Relaxed structures from a DFT study of SnCl4 adsorbed on fluorinated monoclinic HfO2(-111), with 18.3 F per nm²

They can include metastable forms and reference structures, such as a clean host or a free molecule. Learned potentials proposed many of the starting structures, and made any amorphous part.

A slab (Cl4F48Hf36O48Sn), relaxed in r2SCAN+rVV10 with the first 48 atoms held:
137
Lattice="11.8704 0 0 -4.9449 11.0328 0 0 0 32" pbc="T T F"
F 9.338 1.95 5.002
F 3.736 5.632 5
F -1.868 9.308 5
F 0.893 5.012 5.549
F 6.496 1.331 5.55
F 7.156 8.689 5.55
F 2.478 2.905 5.79
F 8.741 6.584 5.793
F 3.136 10.257 5.793
F -0.059 2.375 5.91
F 6.208 6.051 5.912
F 0.603 9.726 5.913
F 7.902 3.656 6.112
F 2.297 7.333 6.113
F -3.308 11.009 6.113
F 10.588 0.273 6.436
F 4.982 3.952 6.436
F -0.624 7.63 6.437
O 4.238 0.622 6.831
Hf 9.644 2.478 6.787
O -1.368 4.301 6.831
Hf 4.039 6.155 6.787
O 4.898 7.978 6.832
Hf -1.566 9.832 6.787
Hf 6.326 0.195 7.047
Hf 0.721 3.875 7.045
Hf 6.986 7.552 7.046
Hf 3.796 2.488 7.232
Hf -1.809 6.166 7.234
Hf 4.457 9.844 7.234
F 8.348 0.873 7.5
F 2.743 4.551 7.499
F -2.862 8.229 7.502
Hf 0.484 0.349 7.714
Hf 6.749 4.027 7.713
Hf 1.143 7.705 7.713
F 1.806 2.053 7.871
O 5.873 2.157 7.941
F 8.072 5.729 7.873
O 0.267 5.835 7.941
F 2.467 9.407 7.875
O 6.533 9.512 7.942
O -0.677 2.062 8.205
O 5.588 5.74 8.205
O -0.017 9.419 8.206
O 8.494 3.226 8.455
O 2.889 6.904 8.455
O -2.716 10.583 8.455
O 3.811 2.912 9.173
O -1.794 6.59 9.172
O 4.472 10.27 9.171
O 6.6 0.204 9.478
O 1 3.882 9.483
O 7.26 7.556 9.478
O 0.211 0.25 9.816
O 6.476 3.929 9.816
O 0.872 7.603 9.816
Hf 5.504 1.972 10.09
Hf -0.103 5.65 10.091
Hf 6.164 9.327 10.089
O 4.211 0.419 10.272
Hf -0.291 2.311 10.297
O -1.394 4.098 10.266
Hf 5.973 5.989 10.298
O 4.869 7.775 10.267
Hf 0.366 9.666 10.296
O 9.632 1.685 10.535
Hf 8.53 3.471 10.514
O 4.026 5.361 10.537
Hf 2.926 7.149 10.512
O -1.581 9.038 10.531
Hf -2.681 10.823 10.513
Hf 8.344 0.133 10.713
Hf 2.74 3.804 10.72
Hf -2.869 7.486 10.716
O 1.762 1.847 10.987
O 8.026 5.529 10.987
O 2.419 9.208 10.982
O 7.245 1.904 11.331
O 1.641 5.579 11.344
O -3.968 9.257 11.332
O 4.43 2.858 11.648
O -1.173 6.542 11.639
O 5.09 10.217 11.638
O -0.261 2.556 12.347
O 6.011 6.25 12.35
O 0.389 9.897 12.35
O 2.647 0.04 12.609
O 8.917 3.731 12.605
O 3.301 7.408 12.61
O 3.025 10.975 12.85
F 0.167 0.047 12.938
O 2.363 3.61 12.857
F 6.435 3.739 12.922
O -3.237 7.301 12.857
F 0.833 7.404 12.94
Hf 1.49 1.753 13.085
Hf 7.756 5.439 13.086
Hf 2.147 9.12 13.079
F 5.498 1.197 13.301
F -0.11 4.895 13.313
F 6.152 8.576 13.318
Hf 4.454 3.278 13.583
Hf -1.159 6.961 13.577
Hf 5.101 10.635 13.576
Hf 1.925 5.579 13.729
Hf 7.522 1.896 13.764
Hf -3.691 9.255 13.764
O 4.007 5.154 13.894
O 9.614 1.474 13.954
Hf -1.409 3.3 14.034
Hf 4.854 6.979 14.038
O -1.602 8.828 13.976
Hf -0.752 10.653 14.039
F 3.257 1.82 14.376
F -2.357 5.509 14.381
F 3.901 9.179 14.378
F 0.323 2.113 14.68
F 6.588 5.778 14.691
F 0.998 9.476 14.69
F 8.34 3.377 14.911
F 2.738 7.02 14.922
F -2.896 10.741 14.913
F 5.843 2.82 14.976
F 0.174 6.546 15.009
F 6.434 10.224 15.016
F 7.388 0.727 15.245
F 1.748 4.42 15.232
F 8.011 8.104 15.252
F 4.517 0.154 15.82
F -1.073 3.837 15.814
F 5.197 7.527 15.809
Cl 4.337 4.423 17.072
Cl 1.583 1.931 17.526
Cl 0.904 5.677 18.101
Sn 2.395 3.95 18.246
Cl 3.013 3.728 20.446

A slab (Cl4F48Hf36O48Sn), relaxed in r2SCAN+rVV10 with the first 48 atoms held:
137
Lattice="11.8704 0 0 -4.9449 11.0328 0 0 0 32" pbc="T T F"
F 9.338 1.95 5.002
F 3.736 5.632 5
F -1.868 9.308 5
F 0.893 5.012 5.549
F 6.496 1.331 5.55
F 7.156 8.689 5.55
F 2.478 2.905 5.79
F 8.741 6.584 5.793
F 3.136 10.257 5.793
F -0.059 2.375 5.91
F 6.208 6.051 5.912
F 0.603 9.726 5.913
F 7.902 3.656 6.112
F 2.297 7.333 6.113
F -3.308 11.009 6.113
F 10.588 0.273 6.436
F 4.982 3.952 6.436
F -0.624 7.63 6.437
O 4.238 0.622 6.831
Hf 9.644 2.478 6.787
O -1.368 4.301 6.831
Hf 4.039 6.155 6.787
O 4.898 7.978 6.832
Hf -1.566 9.832 6.787
Hf 6.326 0.195 7.047
Hf 0.721 3.875 7.045
Hf 6.986 7.552 7.046
Hf 3.796 2.488 7.232
Hf -1.809 6.166 7.234
Hf 4.457 9.844 7.234
F 8.348 0.873 7.5
F 2.743 4.551 7.499
F -2.862 8.229 7.502
Hf 0.484 0.349 7.714
Hf 6.749 4.027 7.713
Hf 1.143 7.705 7.713
F 1.806 2.053 7.871
O 5.873 2.157 7.941
F 8.072 5.729 7.873
O 0.267 5.835 7.941
F 2.467 9.407 7.875
O 6.533 9.512 7.942
O -0.677 2.062 8.205
O 5.588 5.74 8.205
O -0.017 9.419 8.206
O 8.494 3.226 8.455
O 2.889 6.904 8.455
O -2.716 10.583 8.455
O 3.812 2.914 9.169
O -1.793 6.59 9.174
O 4.472 10.268 9.172
O 6.6 0.202 9.478
O 0.995 3.881 9.477
O 7.265 7.559 9.484
O 0.212 0.248 9.817
O 6.476 3.928 9.815
O 0.87 7.607 9.816
Hf 5.503 1.972 10.088
Hf -0.101 5.649 10.091
Hf 6.163 9.327 10.091
O 4.209 0.42 10.267
Hf -0.294 2.311 10.295
O -1.394 4.096 10.271
Hf 5.974 5.989 10.297
O 4.871 7.775 10.266
Hf 0.368 9.667 10.299
O 9.63 1.683 10.532
Hf 8.529 3.468 10.513
O 4.027 5.363 10.535
Hf 2.925 7.149 10.514
O -1.579 9.039 10.537
Hf -2.679 10.826 10.512
Hf 8.342 0.131 10.716
Hf 2.74 3.811 10.712
Hf -2.865 7.482 10.721
O 1.759 1.853 10.982
O 8.028 5.524 10.987
O 2.421 9.207 10.988
O 7.243 1.901 11.331
O 1.64 5.582 11.33
O -3.963 9.257 11.344
O 4.43 2.862 11.637
O -1.175 6.535 11.648
O 5.093 10.22 11.639
O -0.271 2.543 12.35
O 6.005 6.233 12.347
O 0.407 9.928 12.351
O 2.642 0.054 12.61
O 8.912 3.717 12.609
O 3.312 7.409 12.606
O 2.366 3.621 12.849
F 0.174 0.05 12.939
F 6.433 3.725 12.937
O -3.242 7.287 12.857
F 0.83 7.417 12.922
O 3.029 10.978 12.857
Hf 1.487 1.766 13.078
Hf 7.755 5.43 13.085
Hf 2.151 9.117 13.087
F 5.492 1.221 13.317
F -0.106 4.875 13.301
F 6.156 8.572 13.313
Hf 4.442 3.28 13.575
Hf -1.151 6.956 13.583
Hf 5.107 10.639 13.577
Hf -3.68 9.257 13.73
Hf 7.52 1.9 13.763
Hf 1.917 5.574 13.763
O -1.597 8.832 13.893
O 9.609 1.473 13.976
Hf -1.411 3.299 14.038
O 4.01 5.151 13.954
Hf 4.856 6.978 14.034
Hf -0.75 10.657 14.038
F 3.241 1.825 14.378
F -2.348 5.497 14.376
F 3.909 9.187 14.382
F 0.338 2.12 14.689
F 6.589 5.79 14.68
F 0.983 9.456 14.692
F 8.315 3.385 14.913
F 2.735 7.055 14.911
F -2.865 10.698 14.923
F 5.774 2.869 15.015
F 0.237 6.499 14.977
F 6.442 10.222 15.008
F 1.783 4.405 15.245
F 8.018 8.097 15.233
F 7.352 0.749 15.252
F 4.54 0.176 15.808
F -1.087 3.831 15.819
F 5.193 7.514 15.814
Cl -1.254 8.129 17.077
Cl 7.885 5.609 17.515
Cl 7.169 9.349 18.097
Sn -3.195 7.635 18.242
Cl -2.585 7.415 20.445

A slab (Cl4F48Hf36O48Sn), relaxed in r2SCAN+rVV10 with the first 48 atoms held:
137
Lattice="11.8704 0 0 -4.9449 11.0328 0 0 0 32" pbc="T T F"
F 9.338 1.95 5.002
F 3.736 5.632 5
F -1.868 9.308 5
F 0.893 5.012 5.549
F 6.496 1.331 5.55
F 7.156 8.689 5.55
F 2.478 2.905 5.79
F 8.741 6.584 5.793
F 3.136 10.257 5.793
F -0.059 2.375 5.91
F 6.208 6.051 5.912
F 0.603 9.726 5.913
F 7.902 3.656 6.112
F 2.297 7.333 6.113
F -3.308 11.009 6.113
F 10.588 0.273 6.436
F 4.982 3.952 6.436
F -0.624 7.63 6.437
O 4.238 0.622 6.831
Hf 9.644 2.478 6.787
O -1.368 4.301 6.831
Hf 4.039 6.155 6.787
O 4.898 7.978 6.832
Hf -1.566 9.832 6.787
Hf 6.326 0.195 7.047
Hf 0.721 3.875 7.045
Hf 6.986 7.552 7.046
Hf 3.796 2.488 7.232
Hf -1.809 6.166 7.234
Hf 4.457 9.844 7.234
F 8.348 0.873 7.5
F 2.743 4.551 7.499
F -2.862 8.229 7.502
Hf 0.484 0.349 7.714
Hf 6.749 4.027 7.713
Hf 1.143 7.705 7.713
F 1.806 2.053 7.871
O 5.873 2.157 7.941
F 8.072 5.729 7.873
O 0.267 5.835 7.941
F 2.467 9.407 7.875
O 6.533 9.512 7.942
O -0.677 2.062 8.205
O 5.588 5.74 8.205
O -0.017 9.419 8.206
O 8.494 3.226 8.455
O 2.889 6.904 8.455
O -2.716 10.583 8.455
O 3.81 2.913 9.171
O -1.795 6.588 9.173
O 4.472 10.271 9.172
O 6.6 0.202 9.477
O 0.997 3.879 9.48
O 7.262 7.555 9.479
O 0.21 0.25 9.816
O 6.476 3.93 9.814
O 0.871 7.605 9.815
Hf 5.504 1.971 10.087
Hf -0.101 5.649 10.09
Hf 6.163 9.328 10.09
O 4.211 0.419 10.27
Hf -0.292 2.31 10.298
O -1.393 4.097 10.271
Hf 5.973 5.988 10.294
O 4.871 7.774 10.264
Hf 0.367 9.666 10.297
O 9.631 1.685 10.535
Hf 8.529 3.47 10.515
O 4.027 5.361 10.535
Hf 2.925 7.147 10.511
O -1.58 9.037 10.534
Hf -2.681 10.823 10.514
Hf 8.342 0.134 10.716
Hf 2.738 3.807 10.718
Hf -2.868 7.485 10.719
O 1.76 1.848 10.989
O 8.022 5.528 10.994
O 2.418 9.208 10.985
O 7.243 1.905 11.329
O 1.642 5.58 11.334
O -3.966 9.256 11.33
O 4.431 2.859 11.64
O -1.169 6.544 11.641
O 5.089 10.22 11.64
O -0.266 2.543 12.354
O 6.002 6.236 12.353
O 0.394 9.902 12.352
O 2.651 0.044 12.607
O 8.92 3.73 12.607
O 3.328 7.418 12.598
F 0.17 0.043 12.941
O 2.361 3.61 12.857
F 6.435 3.729 12.94
O -3.237 7.295 12.858
F 0.843 7.4 12.944
O 3.023 10.98 12.857
Hf 1.488 1.749 13.088
Hf 7.758 5.432 13.094
Hf 2.151 9.117 13.081
F 5.495 1.209 13.313
F -0.111 4.887 13.31
F 6.157 8.57 13.308
Hf 4.444 3.274 13.575
Hf -1.153 6.958 13.577
Hf 5.104 10.638 13.578
Hf 7.514 1.895 13.779
Hf 1.912 5.559 13.772
Hf -3.692 9.247 13.771
O 4.004 5.148 13.923
O 9.603 1.472 13.978
Hf -1.411 3.294 14.035
Hf 4.852 6.969 14.007
O -1.599 8.823 13.973
Hf -0.751 10.649 14.039
F 3.248 1.821 14.381
F -2.354 5.509 14.382
F 3.907 9.182 14.366
F 0.333 2.112 14.693
F 6.588 5.8 14.692
F 0.999 9.472 14.69
F 8.313 3.393 14.907
F 2.747 7.038 14.907
F -2.892 10.734 14.912
F 5.781 2.853 15.01
F 0.189 6.527 15.01
F 6.438 10.21 15.014
F 7.354 0.743 15.264
F 1.753 4.402 15.251
F 8.022 8.094 15.256
F 4.518 0.15 15.817
F -1.089 3.833 15.812
F 5.233 7.597 15.782
Cl 4.219 5.213 17.356
Cl 3.125 8.947 17.573
Sn 4.547 7.295 18.331
Cl 6.749 7.929 18.433
Cl 3.895 6.945 20.515

A slab (Cl4F48Hf36O48Sn), relaxed in r2SCAN+rVV10 with the first 48 atoms held:
137
Lattice="11.8704 0 0 -4.9449 11.0328 0 0 0 32" pbc="T T F"
F 9.338 1.95 5.002
F 3.736 5.632 5
F -1.868 9.308 5
F 0.893 5.012 5.549
F 6.496 1.331 5.55
F 7.156 8.689 5.55
F 2.478 2.905 5.79
F 8.741 6.584 5.793
F 3.136 10.257 5.793
F -0.059 2.375 5.91
F 6.208 6.051 5.912
F 0.603 9.726 5.913
F 7.902 3.656 6.112
F 2.297 7.333 6.113
F -3.308 11.009 6.113
F 10.588 0.273 6.436
F 4.982 3.952 6.436
F -0.624 7.63 6.437
O 4.238 0.622 6.831
Hf 9.644 2.478 6.787
O -1.368 4.301 6.831
Hf 4.039 6.155 6.787
O 4.898 7.978 6.832
Hf -1.566 9.832 6.787
Hf 6.326 0.195 7.047
Hf 0.721 3.875 7.045
Hf 6.986 7.552 7.046
Hf 3.796 2.488 7.232
Hf -1.809 6.166 7.234
Hf 4.457 9.844 7.234
F 8.348 0.873 7.5
F 2.743 4.551 7.499
F -2.862 8.229 7.502
Hf 0.484 0.349 7.714
Hf 6.749 4.027 7.713
Hf 1.143 7.705 7.713
F 1.806 2.053 7.871
O 5.873 2.157 7.941
F 8.072 5.729 7.873
O 0.267 5.835 7.941
F 2.467 9.407 7.875
O 6.533 9.512 7.942
O -0.677 2.062 8.205
O 5.588 5.74 8.205
O -0.017 9.419 8.206
O 8.494 3.226 8.455
O 2.889 6.904 8.455
O -2.716 10.583 8.455
O 3.811 2.911 9.171
O -1.792 6.592 9.17
O 4.472 10.268 9.175
O 6.603 0.203 9.484
O 0.997 3.879 9.478
O 7.26 7.56 9.477
O 0.211 0.251 9.817
O 6.476 3.926 9.816
O 0.871 7.606 9.815
Hf 5.503 1.972 10.09
Hf -0.1 5.649 10.088
Hf 6.163 9.327 10.091
O 4.211 0.419 10.272
Hf -0.293 2.312 10.296
O -1.396 4.097 10.261
Hf 5.972 5.989 10.295
O 4.871 7.775 10.271
Hf 0.369 9.666 10.3
O 9.631 1.684 10.537
Hf 8.531 3.471 10.512
O 4.025 5.361 10.532
Hf 2.923 7.147 10.514
O -1.578 9.04 10.536
Hf -2.68 10.825 10.514
Hf 8.344 0.128 10.721
Hf 2.738 3.809 10.716
Hf -2.866 7.485 10.711
O 1.762 1.85 10.987
O 8.022 5.531 10.98
O 2.421 9.203 10.989
O 7.245 1.902 11.341
O 1.639 5.58 11.332
O -3.966 9.258 11.333
O 4.432 2.866 11.639
O -1.172 6.538 11.636
O 5.09 10.215 11.648
O -0.257 2.571 12.345
O 5.997 6.224 12.351
O 0.399 9.907 12.354
O 2.645 0.045 12.611
O 8.915 3.741 12.603
O 3.31 7.399 12.609
O -3.236 7.296 12.843
F 0.166 0.059 12.925
O 2.367 3.622 12.857
F 6.437 3.726 12.944
F 0.83 7.401 12.94
O 3.022 10.965 12.857
Hf 1.488 1.761 13.082
Hf 7.753 5.441 13.08
Hf 2.149 9.108 13.09
F 5.487 1.217 13.313
F -0.112 4.896 13.318
F 6.156 8.561 13.306
Hf 4.443 3.282 13.578
Hf -1.162 6.955 13.574
Hf 5.11 10.635 13.584
Hf 7.521 1.895 13.741
Hf -3.684 9.252 13.75
Hf 1.914 5.576 13.767
O 9.606 1.478 13.9
Hf -1.415 3.302 14.034
O 4.002 5.151 13.974
Hf 4.855 6.975 14.037
O -1.593 8.825 13.955
Hf -0.75 10.653 14.042
F 3.242 1.828 14.38
F -2.363 5.506 14.382
F 3.915 9.178 14.382
F 0.31 2.098 14.678
F 6.6 5.793 14.69
F 0.995 9.473 14.696
F 8.337 3.356 14.912
F 2.712 7.062 14.913
F -2.876 10.72 14.919
F 5.77 2.868 15.016
F 0.17 6.54 15.015
F 6.495 10.189 14.988
F 7.343 0.75 15.234
F 8.041 8.07 15.222
F 1.749 4.421 15.254
F 4.516 0.155 15.822
F -1.072 3.843 15.811
F 5.182 7.51 15.818
Cl 9.772 0.779 17.095
Cl 1.528 1.841 17.575
Cl 7.427 9.3 18.115
Sn -0.146 0.454 18.301
Cl 11.243 0.95 20.488
